Relaxed structures from a DFT study of these cases:
- an O vacancy near the interface of amorphous SiO2 on amorphous InGaZnO4
- an O vacancy with added 2 H near the interface of amorphous SiO2 on amorphous InGaZnO4

They can include metastable forms and reference structures, such as a clean host or a free molecule. Learned potentials proposed many of the starting structures, and made any amorphous part.

A periodic cell (Ga20H2In20O149Si35Zn20, charge +2), relaxed in r2SCAN:
246
Lattice="11 0 0 0 11 0 0 0 26.3236" pbc="T T T"
O 6.876 4.557 0
Si 9.336 10.117 0.097
O 7.639 9.999 0.17
O 4.702 10.296 0.194
O 6.72 1.911 0.424
O 9.783 0.571 0.513
O 1.567 7.475 0.546
Zn 8.842 2.166 0.605
O 4.638 3.771 0.59
Zn 0.463 5.795 0.581
Ga 6.288 0.17 0.739
O 2.106 2.519 0.735
O 2.024 10.41 0.82
In 5.438 5.823 0.939
O 9.564 6.016 1.044
O 10.023 9.044 1.139
O 6.697 7.484 1.171
Zn 3.025 3.909 1.929
In 8.686 7.598 1.944
Ga 0.92 8.787 1.873
In 1.851 1.026 2.185
O 9.131 3.189 2.219
O 1.09 4.766 2.219
O 6.078 10.843 2.518
Zn 4.583 9.445 2.622
O 4.336 5.455 2.688
O 2.664 8.508 2.849
Ga 10.735 3.65 2.918
O 10.928 7.547 3.105
O 6.073 2.916 3.196
O 0.709 10.33 3.156
O 3.482 10.979 3.295
O 3.217 2.593 3.391
O 0.59 2.125 3.529
Zn 7.902 2.476 3.471
Zn 3.664 7.043 3.704
O 8.177 8.584 3.735
Ga 5.58 4.573 3.799
In 5.02 1.273 3.929
Zn 0.808 5.981 3.863
Zn 7.366 10.316 3.929
O 7.054 5.685 3.955
O 5.136 8.283 4.183
Ga 2.233 9.893 4.165
O 8.563 0.836 4.282
O 10.356 4.599 4.532
In 10.647 0.624 4.706
Zn 6.815 7.455 4.849
In 9.97 8.222 4.845
O 2.416 6.197 4.925
Ga 2.486 2.275 5.054
O 6.08 10.975 5.307
O 1.807 0.594 5.426
In 8.405 4.996 5.418
O 4.799 4.679 5.465
O 7.284 3.197 5.675
O 2.717 9.045 5.711
O 4.25 2.007 5.843
O 10.776 9.83 5.804
Zn 4.97 9.32 5.907
O 8.614 7.024 5.983
Ga 3.157 5.015 6.249
O 0.2 7.023 6.152
O 10.094 1.904 6.332
O 1.869 3.585 6.263
Zn 10.867 3.697 6.317
In 7.886 1.268 6.39
Ga 1.917 7.554 6.475
Ga 5.63 3.54 6.728
O 6.184 7.95 6.869
O 8.28 10.395 7.165
O 9.423 4.778 7.337
In 2.007 10.508 7.256
Ga 4.525 0.977 7.394
O 3.036 6.418 7.428
Ga 9.997 6.654 7.546
Zn 10.103 9.827 7.642
O 4.294 10.177 7.579
O 6.096 1.835 7.719
O 6.559 4.915 7.731
Ga 7.535 8.832 7.749
O 3.991 3.927 7.868
O 1.579 8.639 8.18
O 2.86 1.255 8.25
Zn 10.361 1.675 8.308
Zn 5.624 6.633 8.276
Ga 2.401 3.03 8.384
O 9.204 8.159 8.422
O 0.349 0.036 8.486
O 8.464 2.163 8.525
Ga 7.969 4.004 8.585
O 0.573 3.238 8.736
O 0.335 6.161 8.819
In 2.287 6.957 9.364
O 6.894 9.281 9.443
O 4.366 7.673 9.45
Ga 6.808 1.472 9.58
Zn 4.847 4.104 9.72
Ga 10.809 4.643 9.691
In 4.801 9.646 9.695
O 5.149 0.669 10.008
O 6.625 3.336 9.992
O 8.959 4.781 9.988
Zn 0.974 9.627 9.956
O 3.119 3.052 10.216
O 6.368 6.266 10.374
O 3.57 5.564 10.493
In 8.515 9.232 10.703
O 2.831 10.098 10.725
In 3.163 1.111 10.8
O 10.312 10.247 10.801
O 7.874 0.874 11.054
Ga 7.964 5.879 11.144
O 1.423 7.971 11.091
Ga 4.809 6.78 11.214
O 0.641 4.984 11.298
Zn 2.506 4.311 11.517
O 9.982 2.636 11.591
O 9.072 7.273 11.588
Ga 10.494 0.865 11.671
In 7.921 2.906 11.787
O 1.263 1.427 11.982
O 4.763 8.481 12.03
In 0.182 6.845 12.337
O 5.842 2.617 12.505
O 7.608 4.817 12.598
O 7.543 9.367 12.589
In 2.721 8.885 12.664
Zn 0.088 3.755 12.777
O 3.716 1.031 12.901
Zn 7.92 0.259 13.048
O 4.446 5.705 13.038
O 9.969 0.098 13.353
Si 5.169 1.478 13.449
O 2.249 4.238 13.428
O 2.132 6.937 13.47
Zn 8.493 7.898 13.509
Ga 5.786 9.196 13.476
O 6.027 0.128 13.637
O 10.338 5.383 13.647
O 10.386 8.384 13.609
In 5.91 4.354 13.771
O 1.349 10.123 13.835
In 1.9 1.203 13.925
O 8.202 2.095 13.896
Si 3.007 5.63 13.902
Si 10.749 9.865 14.114
H 10.724 2.619 14.225
O 6.664 7.789 14.408
O 4.083 9.283 14.459
O 4.978 2.48 14.759
Si 9.34 2.499 14.947
Si 9.78 5.413 15.165
O 8.658 6.599 15.312
H 4.204 2.482 15.353
O 9.094 3.986 15.508
O 6.337 5.283 15.475
O 3.395 5.587 15.473
Si 7.012 6.71 15.597
O 2.362 1.88 15.745
O 10.25 9.972 15.653
O 9.687 1.486 16.136
O 0.019 5.645 16.149
Si 4.065 9.655 16.06
O 5.325 10.637 16.284
O 2.719 10.432 16.528
O 7.839 10.736 16.588
Si 9.434 10.957 16.647
O 4.346 3.682 17.022
Si 3.566 5.096 17.015
O 4.274 8.384 17.01
Si 2.488 0.955 17.087
O 6.693 7.323 17.051
Si 6.451 0.185 17.297
O 6.261 1.796 17.41
O 2.076 4.927 17.636
Si 0.551 5.479 17.659
O 4.472 6.062 17.948
Si 5.287 7.452 17.865
O 1.174 1.075 17.991
O 3.745 1.405 18.009
Si 4.924 2.525 17.993
O 9.963 10.733 18.143
O 0.515 6.966 18.294
O 10.581 4.489 18.492
O 6.339 10.563 18.78
Si 10.944 0.721 18.975
O 10.059 2.032 19.297
O 5.716 8.068 19.303
O 5.29 3.122 19.439
O 2.54 8.024 19.643
Si 10.334 3.541 19.785
Si 1.062 7.361 19.752
Si 5.782 9.582 19.933
O 0.48 0.03 20.316
O 4.244 9.904 20.334
O 3.103 4.138 20.441
O 0.084 8.428 20.468
O 1.175 6.018 20.633
O 0.661 3.474 20.697
Si 4.67 3.896 20.706
O 9.099 4.085 20.699
O 5.319 5.367 20.909
Si 3.265 8.756 20.905
Si 1.724 4.59 21.131
Si 0.584 9.745 21.286
O 6.624 9.746 21.293
O 4.029 7.618 21.777
O 2.112 9.486 21.768
O 4.894 3.022 22.043
Si 5.027 6.398 22.125
Si 8.79 3.966 22.285
O 7.485 3.056 22.538
O 6.466 6.999 22.499
O 10.711 9.977 22.599
O 1.906 4.71 22.724
Si 6.656 10.371 22.811
O 5.992 0.846 22.858
O 8.901 8.078 22.863
Si 6.056 2.441 23.004
O 10.123 3.414 23.014
O 8.539 5.428 23.001
O 8.23 10.623 23.131
Si 7.876 6.9 23.241
O 4.379 5.533 23.363
Si 9.394 9.546 23.389
Si 2.923 5.036 23.923
O 5.983 9.409 23.904
O 5.745 2.885 24.536
Si 10.551 3.432 24.58
O 0.716 2.336 24.815
O 2.962 3.668 24.807
O 2.38 6.319 24.767
O 7.628 6.941 24.858
O 9.736 9.529 24.964
O 2.84 9.071 25.106
O 2.973 0.903 25.174
O 10.898 4.921 25.183
O 9.117 3.174 25.34
Si 2.217 2.352 25.438
In 8.717 5.276 25.672
Si 2.769 7.559 25.736
In 6.221 8.447 25.659
Si 3.124 10.455 25.938
Si 5.936 3.222 26.102
O 4.329 7.289 26.218

A periodic cell (Ga20H2In20O149Si35Zn20, charge +2), relaxed in r2SCAN:
246
Lattice="11 0 0 0 11 0 0 0 26.3236" pbc="T T T"
Si 9.258 10.13 0.137
O 7.564 10.003 0.229
O 6.656 1.913 0.399
O 4.578 10.317 0.376
O 9.706 0.586 0.537
O 4.594 3.788 0.57
Zn 0.446 5.804 0.594
O 1.526 7.491 0.551
Zn 8.771 2.191 0.664
O 2.037 2.581 0.735
Ga 6.235 0.19 0.784
O 1.867 10.444 0.802
In 5.412 5.817 0.926
O 9.554 6.001 1.098
O 6.74 7.426 1.175
O 9.956 9.059 1.175
Zn 2.956 3.965 1.924
Ga 0.814 8.849 1.863
In 8.695 7.576 2.048
In 1.715 1.094 2.163
O 9.053 3.18 2.29
O 1.024 4.827 2.278
Zn 4.447 9.541 2.453
O 6.061 10.937 2.577
O 4.29 5.49 2.671
O 2.463 8.565 2.847
Ga 10.631 3.744 2.97
O 3.378 0.04 3.188
O 6.032 3.004 3.177
O 10.761 7.605 3.174
O 0.599 10.427 3.155
O 3.148 2.649 3.361
O 0.525 2.22 3.574
Zn 7.849 2.582 3.641
Zn 3.503 7.084 3.576
In 4.918 1.358 3.812
Ga 5.54 4.641 3.802
O 8.081 8.625 3.827
Zn 0.683 6.054 3.932
O 7.045 5.742 4.011
O 4.974 8.344 3.951
Ga 2.152 9.985 4.147
Zn 7.239 10.38 4.067
O 8.479 0.858 4.394
O 10.203 4.709 4.573
Zn 6.591 7.522 4.633
In 10.606 0.668 4.704
O 2.36 6.251 4.909
Ga 2.438 2.34 5.034
In 9.883 8.318 4.95
O 5.74 10.993 5.346
O 1.838 0.63 5.395
O 4.805 4.796 5.479
O 7.295 3.205 5.647
In 8.225 5.15 5.654
O 2.696 9.091 5.662
O 4.286 2.173 5.759
Zn 4.79 9.235 5.797
O 10.846 9.886 5.823
O 1.839 3.661 6.211
Ga 3.121 5.048 6.199
O 0.199 7.068 6.163
O 10.163 1.946 6.349
Zn 10.837 3.778 6.255
O 8.598 7.207 6.296
In 8.003 1.331 6.497
Ga 1.927 7.607 6.463
O 6.077 7.907 6.617
Ga 5.584 3.521 6.696
O 8.268 10.272 6.928
Ga 4.682 0.813 7.02
In 2.041 10.551 7.271
O 9.466 4.832 7.392
O 3.156 6.487 7.369
Ga 7.596 8.63 7.51
O 6.635 4.945 7.587
Ga 10.096 6.711 7.633
Zn 10.084 9.931 7.64
O 4.29 10.095 7.562
O 6.128 1.75 7.676
O 4.031 3.995 7.882
Zn 5.285 6.623 7.901
O 3.03 1.261 8.047
O 1.627 8.64 8.165
Zn 10.462 1.741 8.331
Ga 2.535 2.96 8.436
O 0.385 0.061 8.502
O 8.528 2.179 8.486
O 9.357 8.244 8.523
Ga 7.978 4.019 8.589
O 0.697 3.216 8.805
O 0.427 6.122 8.828
O 6.944 9.117 9.215
In 2.33 6.98 9.374
O 4.432 7.603 9.422
Ga 6.752 1.445 9.541
In 4.883 9.587 9.601
Ga 10.862 4.617 9.707
Zn 4.9 4.167 9.763
O 6.646 3.318 9.882
O 8.999 4.677 10.041
Zn 1.013 9.65 9.979
O 5.223 0.55 10.111
O 3.233 2.973 10.25
O 3.534 5.548 10.494
O 6.368 6.047 10.514
In 8.617 9.027 10.477
O 2.868 10.091 10.744
O 10.335 10.23 10.821
O 7.929 0.898 10.935
In 3.329 1.072 10.972
O 1.425 7.965 11.084
Ga 7.994 5.775 11.243
Ga 4.834 6.714 11.217
O 0.66 4.938 11.324
Zn 2.524 4.242 11.516
O 9.156 7.154 11.56
Ga 10.612 0.811 11.743
In 7.937 2.871 11.7
O 9.996 2.55 11.784
O 4.753 8.407 12.003
O 1.359 1.406 12.088
O 5.862 2.531 12.307
O 7.534 9.213 12.303
In 0.225 6.804 12.36
Zn 7.988 0.066 12.743
O 7.688 4.682 12.693
In 2.736 8.866 12.656
Zn 0.142 3.739 12.844
O 4.45 5.61 13.034
O 3.832 1.068 13.081
O 9.914 0.051 13.371
O 2.231 4.209 13.435
O 2.159 6.911 13.438
Zn 8.527 7.91 13.41
Ga 5.824 9.157 13.374
O 6.176 0.046 13.479
Si 5.37 1.468 13.457
O 10.394 8.364 13.622
O 10.365 5.358 13.696
In 5.914 4.272 13.818
O 1.341 10.111 13.819
Si 3.014 5.596 13.895
In 2.01 1.162 14.055
Si 10.751 9.846 14.138
O 8.166 2.017 14.236
H 10.665 2.547 14.283
O 6.782 7.862 14.364
O 4.155 9.29 14.41
H 7.252 2.122 14.671
O 5.63 2.376 14.768
Si 9.441 2.499 15.164
Si 9.819 5.432 15.219
O 6.335 5.383 15.429
O 8.7 6.61 15.36
O 3.368 5.63 15.464
O 9.158 4.002 15.638
Si 7.056 6.775 15.577
O 10.301 9.977 15.69
O 2.008 1.976 15.863
Si 4.14 9.723 15.998
O 0.08 5.674 16.171
O 5.434 10.653 16.239
O 9.802 1.481 16.332
O 2.802 10.581 16.335
O 7.915 10.748 16.678
Si 9.509 10.923 16.744
O 4.423 3.75 16.951
Si 3.599 5.129 16.993
O 6.686 7.435 17
O 4.255 8.489 17.016
Si 2.476 1.015 17.086
Si 6.498 0.209 17.318
O 6.337 1.82 17.435
O 2.127 4.955 17.665
Si 0.596 5.485 17.683
Si 5.285 7.527 17.828
O 3.791 1.465 17.909
Si 4.971 2.578 17.906
O 4.488 6.131 17.904
O 1.31 0.904 18.175
O 10.048 10.642 18.226
O 0.499 6.965 18.332
O 10.634 4.463 18.494
O 6.317 10.596 18.801
Si 10.998 0.658 19.067
O 10.125 1.999 19.283
O 5.713 8.099 19.287
O 5.274 3.168 19.38
O 2.516 8.033 19.666
Si 10.373 3.509 19.779
Si 1.041 7.367 19.788
Si 5.764 9.601 19.941
O 4.224 9.91 20.346
O 0.422 0.038 20.48
O 3.111 4.187 20.459
O 0.075 8.429 20.531
O 0.682 3.462 20.721
Si 4.68 3.907 20.672
O 9.117 4.03 20.678
O 1.15 6.02 20.662
O 5.354 5.364 20.917
Si 3.26 8.753 20.92
Si 1.724 4.599 21.148
O 6.589 9.738 21.318
Si 0.585 9.72 21.385
O 4.029 7.606 21.773
O 2.125 9.464 21.822
O 4.9 3.002 21.992
Si 5.027 6.39 22.125
Si 8.785 3.947 22.261
O 7.48 3.042 22.528
O 6.446 7.017 22.534
O 1.887 4.725 22.744
O 10.755 9.908 22.734
Si 6.652 10.373 22.829
O 5.985 0.844 22.881
O 8.528 5.423 22.93
O 8.886 8.07 22.87
Si 6.043 2.443 22.984
O 10.098 3.407 23.034
O 8.238 10.618 23.106
Si 7.875 6.876 23.226
O 4.373 5.524 23.361
Si 9.372 9.525 23.425
Si 2.917 5.046 23.929
O 5.997 9.443 23.97
O 5.71 2.912 24.507
Si 10.522 3.432 24.598
O 0.691 2.335 24.813
O 2.943 3.673 24.806
O 2.396 6.328 24.793
O 7.644 6.899 24.85
O 9.623 9.502 25.017
O 2.819 9.093 25.143
O 2.955 0.925 25.225
O 10.875 4.923 25.201
Si 2.186 2.376 25.443
O 9.102 3.174 25.383
In 8.704 5.269 25.727
In 6.283 8.402 25.67
Si 2.75 7.576 25.763
Si 3.039 10.475 25.99
Si 5.889 3.23 26.077
O 6.845 4.55 26.318
O 4.315 7.331 26.265

A periodic cell (Ga20H2In20O149Si35Zn20, charge +1, net moment 1 μB), relaxed in r2SCAN:
246
Lattice="11 0 0 0 11 0 0 0 26.3236" pbc="T T T"
Si 9.337 10.108 0.114
O 4.764 10.313 0.079
O 7.644 10.006 0.175
O 6.746 1.924 0.395
O 9.794 0.577 0.451
O 1.566 7.502 0.507
Zn 8.859 2.169 0.616
O 4.66 3.773 0.576
Zn 0.479 5.81 0.588
Ga 6.299 0.192 0.726
O 2.171 2.537 0.732
O 2.102 10.456 0.803
In 5.429 5.826 0.929
O 9.577 6.04 1.011
O 6.678 7.49 1.162
O 10.017 9.059 1.177
In 8.665 7.586 1.93
Ga 0.925 8.757 1.89
Zn 3.02 3.917 1.972
In 1.893 1.036 2.188
O 9.074 3.258 2.188
O 1.089 4.77 2.203
O 6.067 10.841 2.489
O 4.314 5.448 2.673
Zn 4.618 9.432 2.654
O 2.699 8.497 2.819
Ga 10.712 3.653 2.868
O 10.963 7.515 3.088
O 0.733 10.293 3.138
O 6.033 2.903 3.165
O 3.511 10.977 3.308
O 0.498 2.076 3.372
O 3.174 2.587 3.442
Zn 7.882 2.521 3.479
Zn 3.677 7.041 3.715
O 8.184 8.591 3.696
Ga 5.578 4.569 3.776
O 7.039 5.693 3.905
Zn 0.818 5.952 3.892
Zn 7.41 10.332 3.852
In 5.031 1.271 3.981
Ga 2.256 9.88 4.136
O 8.575 0.86 4.236
O 5.141 8.281 4.204
O 10.377 4.574 4.507
In 10.654 0.638 4.655
Zn 6.843 7.469 4.838
In 9.989 8.218 4.805
O 2.436 6.186 4.937
Ga 2.538 2.259 5.148
O 6.167 10.966 5.265
O 1.764 0.602 5.408
O 4.793 4.639 5.446
In 8.418 4.992 5.362
O 7.313 3.199 5.595
O 2.682 9.059 5.691
O 10.616 9.875 5.791
O 4.245 1.952 5.918
O 8.628 7.001 5.893
Zn 5.029 9.399 5.898
O 0.237 7.026 6.115
In 7.922 1.248 6.347
O 10.122 1.882 6.32
O 1.861 3.601 6.289
Zn 10.856 3.683 6.306
Ga 3.165 4.999 6.253
Ga 1.954 7.558 6.477
Ga 5.658 3.533 6.706
O 6.197 7.999 6.847
In 1.982 10.521 7.247
O 9.437 4.799 7.317
O 3.197 6.465 7.4
Ga 10.014 6.658 7.492
O 4.245 10.192 7.539
O 8.13 10.503 7.487
Ga 4.505 1.013 7.617
O 6.139 1.865 7.603
Zn 10.002 9.861 7.63
O 6.529 4.942 7.701
O 3.998 3.958 7.901
Ga 7.508 8.79 7.877
Zn 5.31 6.626 7.967
O 1.61 8.621 8.152
O 2.76 1.294 8.28
Zn 10.38 1.682 8.329
O 9.225 8.14 8.324
O 8.503 2.239 8.456
Ga 2.41 3.091 8.456
O 0.307 10.992 8.492
Ga 7.969 4.062 8.57
O 0.579 3.242 8.817
O 0.388 6.151 8.764
Ga 6.846 1.48 9.377
In 2.275 6.995 9.383
O 4.392 7.646 9.45
O 6.85 9.066 9.6
In 4.778 9.639 9.646
O 5.075 0.722 9.678
Ga 10.787 4.691 9.669
Zn 4.933 4.238 9.767
O 6.666 3.293 9.942
Zn 0.916 9.638 9.946
O 8.951 4.813 9.993
O 3.193 3.101 10.273
O 3.442 5.647 10.593
O 6.229 5.939 10.595
O 2.815 10.125 10.655
O 7.732 0.723 10.835
In 3.144 1.134 10.795
In 8.401 9.685 10.814
O 10.389 10.321 10.982
O 1.372 8.008 11.096
Ga 7.928 5.802 11.241
Ga 4.774 6.823 11.217
O 0.536 4.981 11.349
Zn 2.377 4.325 11.509
O 9.901 2.465 11.627
In 7.869 2.687 11.724
O 9.008 7.214 11.687
Ga 10.733 0.847 11.962
O 4.745 8.524 12.038
O 1.365 1.728 12.189
O 5.861 2.404 12.349
In 0.134 6.897 12.364
Zn 10.776 3.77 12.709
O 7.644 4.605 12.653
In 2.689 8.979 12.651
O 3.758 0.808 12.831
O 7.557 9.459 12.762
O 4.494 5.742 13.124
Si 5.157 1.398 13.421
O 2.136 6.925 13.449
O 9.987 0.081 13.543
O 2.357 4.236 13.494
Zn 8.498 7.902 13.468
Ga 5.763 9.181 13.502
Zn 7.989 0.181 13.631
In 5.808 4.186 13.569
O 10.308 5.388 13.713
O 6.034 0.11 13.823
O 10.364 8.362 13.751
O 1.377 10.089 13.794
Si 3.049 5.687 13.938
In 2.436 2.091 13.99
O 8.165 2.081 14.051
H 10.662 2.68 14.248
Si 10.856 9.836 14.222
O 6.646 7.639 14.339
O 4.669 2.525 14.513
O 4.126 9.226 14.514
Si 9.363 2.509 15.036
Si 9.784 5.399 15.236
O 6.376 5.153 15.419
O 3.387 5.691 15.534
O 8.626 6.543 15.456
O 9.105 3.985 15.635
Si 7.007 6.689 15.589
O 10.387 9.961 15.789
O 1.905 2.044 15.905
Si 4.055 9.718 16.067
O 9.742 1.501 16.227
H 5.907 4.71 16.164
O 0.046 5.668 16.182
O 2.764 10.608 16.437
O 5.388 10.576 16.358
O 7.909 10.746 16.55
Si 9.519 10.962 16.707
O 4.58 3.882 16.978
O 6.516 7.234 17.001
Si 2.401 1.068 17.078
Si 3.535 5.144 17.051
O 4.148 8.468 17.081
Si 6.523 0.209 17.281
O 6.297 1.825 17.319
O 2.074 4.811 17.647
Si 0.582 5.475 17.682
O 3.72 1.592 17.884
Si 4.977 2.588 17.901
Si 5.168 7.524 17.887
O 4.334 6.15 18.04
O 1.252 0.958 18.195
O 9.938 10.75 18.24
O 0.658 6.973 18.286
O 10.565 4.552 18.531
O 6.451 10.659 18.799
Si 10.935 0.719 19.079
O 10.076 2.07 19.314
O 5.757 8.152 19.257
O 5.349 3.135 19.373
O 2.643 8.11 19.631
Si 1.196 7.387 19.743
Si 10.339 3.576 19.807
Si 5.87 9.653 19.921
O 4.342 9.986 20.35
O 3.136 4.018 20.425
O 0.352 0.054 20.475
O 0.195 8.418 20.482
O 1.36 6.032 20.593
O 0.674 3.517 20.699
Si 4.717 3.866 20.666
O 9.113 4.118 20.729
O 5.282 5.375 20.857
Si 3.356 8.833 20.905
Si 1.795 4.575 21.114
Si 0.634 9.732 21.347
O 6.735 9.758 21.265
O 4.102 7.672 21.76
O 2.197 9.566 21.752
O 4.992 2.998 21.993
Si 5.053 6.405 22.09
Si 8.836 3.967 22.321
O 6.521 6.949 22.427
O 7.552 3.032 22.562
O 1.956 4.708 22.702
O 10.832 9.835 22.716
Si 6.761 10.361 22.795
O 6.076 0.827 22.863
O 8.926 8.046 22.857
Si 6.115 2.425 23.004
O 10.181 3.421 23.02
O 8.566 5.412 23.059
O 8.34 10.611 23.102
O 4.407 5.552 23.331
Si 7.884 6.89 23.252
Si 9.447 9.487 23.425
O 6.096 9.36 23.848
Si 2.951 5.069 23.91
O 5.756 2.884 24.515
Si 10.596 3.444 24.595
O 2.394 6.371 24.708
O 0.766 2.355 24.822
O 2.994 3.712 24.803
O 7.607 6.946 24.854
O 9.72 9.449 25.004
O 3.022 0.943 25.135
O 2.855 9.105 25.073
O 10.937 4.936 25.18
O 9.16 3.18 25.341
Si 2.27 2.383 25.44
In 8.732 5.277 25.658
Si 2.773 7.595 25.707
In 6.21 8.474 25.664
Si 3.166 10.491 25.901
Si 5.954 3.232 26.086
O 4.327 7.301 26.19
O 6.883 4.574 26.283

A periodic cell (Ga20H2In20O149Si35Zn20), relaxed in r2SCAN:
246
Lattice="11 0 0 0 11 0 0 0 26.3236" pbc="T T T"
O 6.853 4.572 0.008
Si 9.291 10.103 0.117
O 4.696 10.33 0.149
O 7.6 10.018 0.17
O 9.761 0.574 0.425
O 6.712 1.927 0.412
O 1.528 7.506 0.527
Zn 8.833 2.17 0.639
O 4.609 3.776 0.574
Zn 0.455 5.806 0.609
Ga 6.265 0.196 0.75
O 2.073 2.559 0.721
O 2.017 10.467 0.797
In 5.409 5.84 0.957
O 9.564 6.031 1.061
O 6.709 7.471 1.165
O 9.97 9.062 1.187
Zn 2.985 3.947 1.943
Ga 0.856 8.784 1.92
In 8.677 7.572 2.036
In 1.834 1.057 2.184
O 9.105 3.198 2.234
O 1.066 4.798 2.242
O 6.067 10.864 2.519
Zn 4.559 9.466 2.609
O 4.293 5.463 2.685
O 2.575 8.521 2.85
Ga 10.703 3.68 2.943
O 10.854 7.559 3.147
O 0.676 10.366 3.143
O 6.056 2.962 3.167
O 3.464 10.987 3.262
O 3.191 2.596 3.358
O 0.571 2.154 3.538
Zn 7.885 2.539 3.555
Zn 3.6 7.06 3.679
Ga 5.573 4.611 3.796
O 8.143 8.602 3.795
In 4.999 1.31 3.894
Zn 0.747 6.002 3.938
O 7.057 5.726 3.953
Zn 7.342 10.348 3.971
O 5.08 8.29 4.106
Ga 2.204 9.93 4.166
O 8.55 0.857 4.295
O 10.311 4.627 4.553
In 10.632 0.635 4.715
Zn 6.747 7.485 4.811
O 2.397 6.216 4.941
In 9.94 8.267 4.925
Ga 2.456 2.311 5.032
O 6.005 0.005 5.299
O 1.824 0.611 5.401
O 4.804 4.722 5.466
In 8.361 5.051 5.487
O 7.288 3.195 5.649
O 2.741 9.066 5.693
O 4.246 2.071 5.808
O 10.876 9.845 5.83
Zn 4.921 9.347 5.853
O 8.618 7.078 6.114
O 1.839 3.619 6.223
Ga 3.143 5.009 6.244
O 0.223 7.032 6.18
Zn 10.844 3.704 6.328
In 7.895 1.264 6.425
O 10.104 1.897 6.356
Ga 1.952 7.579 6.48
Ga 5.624 3.533 6.709
O 6.133 7.96 6.758
O 8.298 10.285 6.964
Ga 4.521 0.976 7.309
In 1.989 10.525 7.251
O 9.422 4.782 7.377
O 3.18 6.466 7.402
Ga 10.026 6.662 7.59
Zn 10.088 9.857 7.642
O 4.292 10.185 7.565
O 6.079 1.828 7.719
O 6.536 4.92 7.708
Ga 7.542 8.756 7.671
O 3.969 3.946 7.864
Zn 5.339 6.617 7.98
O 2.882 1.259 8.216
O 1.625 8.631 8.18
Zn 10.369 1.685 8.342
Ga 2.427 3.015 8.446
O 0.346 0.03 8.512
O 8.452 2.151 8.513
O 9.226 8.178 8.495
Ga 7.959 4.023 8.604
O 0.596 3.22 8.768
O 0.383 6.139 8.826
O 6.929 9.357 9.341
In 2.316 6.962 9.375
O 4.41 7.687 9.422
Ga 6.809 1.477 9.59
In 4.837 9.676 9.638
Zn 4.889 4.141 9.703
Ga 10.845 4.629 9.718
O 6.65 3.35 9.991
O 8.995 4.729 10.034
Zn 1.018 9.646 9.973
O 5.185 0.67 10.092
O 3.173 3.046 10.251
O 6.458 6.267 10.447
O 3.623 5.582 10.501
In 8.584 9.134 10.586
O 2.869 10.11 10.752
In 3.243 1.118 10.906
O 10.355 10.226 10.852
O 7.91 0.914 11.05
Ga 4.884 6.822 11.133
O 1.453 7.969 11.104
Ga 8.027 5.85 11.199
O 0.701 4.978 11.313
Zn 2.576 4.329 11.542
O 10.053 2.61 11.644
O 9.164 7.233 11.607
Ga 10.582 0.844 11.704
In 7.984 2.902 11.79
O 4.785 8.459 12.033
O 1.34 1.427 12.061
In 0.228 6.829 12.358
O 5.843 2.614 12.482
O 7.575 9.32 12.487
O 7.686 4.784 12.661
In 2.747 8.872 12.657
Zn 0.184 3.73 12.797
Zn 7.998 0.206 12.948
O 3.796 1.057 13.033
O 4.443 5.65 13.095
O 10.012 0.081 13.391
Ga 5.844 9.168 13.423
Si 5.299 1.455 13.483
O 2.249 4.215 13.464
O 2.15 6.921 13.499
Zn 8.544 7.917 13.467
O 6.125 0.081 13.626
O 10.376 5.35 13.664
O 10.427 8.367 13.668
In 5.945 4.349 13.75
O 8.22 2.051 13.916
Si 3.014 5.608 13.937
O 1.393 10.111 13.886
In 1.966 1.207 14.009
Si 10.795 9.853 14.151
H 10.737 2.59 14.263
O 6.744 7.8 14.403
O 4.138 9.263 14.451
O 5.24 2.403 14.846
Si 9.367 2.469 14.95
Si 9.8 5.376 15.167
O 8.694 6.566 15.356
O 9.106 3.955 15.525
O 6.341 5.294 15.472
O 3.357 5.61 15.525
Si 7.052 6.704 15.587
H 5.689 2.164 15.679
O 10.281 9.965 15.697
O 2.076 1.888 15.875
Si 4.087 9.655 16.031
O 9.682 1.481 16.183
O 0.047 5.602 16.155
O 5.347 10.634 16.283
O 2.749 10.451 16.486
O 7.848 10.731 16.622
Si 9.448 10.948 16.669
Si 3.562 5.117 17.048
O 6.707 7.333 17.036
O 4.283 8.407 17.019
Si 2.437 0.931 17.121
O 4.348 3.712 17.075
Si 6.456 0.181 17.299
O 6.214 1.811 17.33
O 2.085 4.954 17.71
Si 0.549 5.471 17.669
Si 5.307 7.47 17.848
O 3.724 1.395 18.006
Si 4.878 2.522 18.003
O 4.481 6.09 17.971
O 1.226 0.91 18.17
O 9.934 10.703 18.182
O 0.467 6.965 18.295
O 10.577 4.478 18.502
O 6.325 10.636 18.806
Si 10.908 0.665 19.048
O 10.06 2.016 19.294
O 5.751 8.105 19.28
O 5.298 3.049 19.462
O 2.511 8.057 19.601
Si 1.052 7.355 19.737
Si 10.328 3.524 19.785
Si 5.787 9.606 19.931
O 4.243 9.907 20.322
O 0.321 0.004 20.447
O 3.101 4.07 20.451
O 0.077 8.387 20.509
O 1.223 6 20.588
O 0.65 3.467 20.705
Si 4.67 3.845 20.718
O 9.086 4.056 20.689
O 5.307 5.324 20.895
Si 3.256 8.755 20.869
Si 1.73 4.572 21.123
O 6.63 9.768 21.285
Si 0.561 9.696 21.351
O 4.013 7.592 21.709
O 2.119 9.487 21.75
O 4.893 2.982 22.056
Si 5.01 6.379 22.092
Si 8.775 3.954 22.279
O 7.481 3.028 22.526
O 6.445 6.991 22.452
O 1.891 4.734 22.71
O 10.764 9.854 22.718
O 8.869 8.049 22.846
Si 6.687 10.359 22.819
O 6.014 0.828 22.902
Si 6.06 2.426 23.028
O 10.106 3.422 23.019
O 8.502 5.419 22.95
O 8.272 10.604 23.105
Si 7.837 6.877 23.228
O 4.359 5.537 23.336
Si 9.383 9.484 23.428
Si 2.9 5.069 23.918
O 6.032 9.367 23.885
O 5.742 2.906 24.538
Si 10.532 3.455 24.591
O 2.37 6.371 24.733
O 0.706 2.362 24.793
O 2.941 3.704 24.795
O 7.584 6.908 24.836
O 9.658 9.43 25.006
O 2.968 0.946 25.146
O 2.823 9.107 25.094
O 10.885 4.945 25.178
Si 2.202 2.384 25.434
O 9.107 3.191 25.358
In 8.698 5.29 25.718
Si 2.741 7.598 25.736
In 6.212 8.455 25.686
Si 3.111 10.497 25.925
Si 5.92 3.237 26.115
O 4.299 7.315 26.223
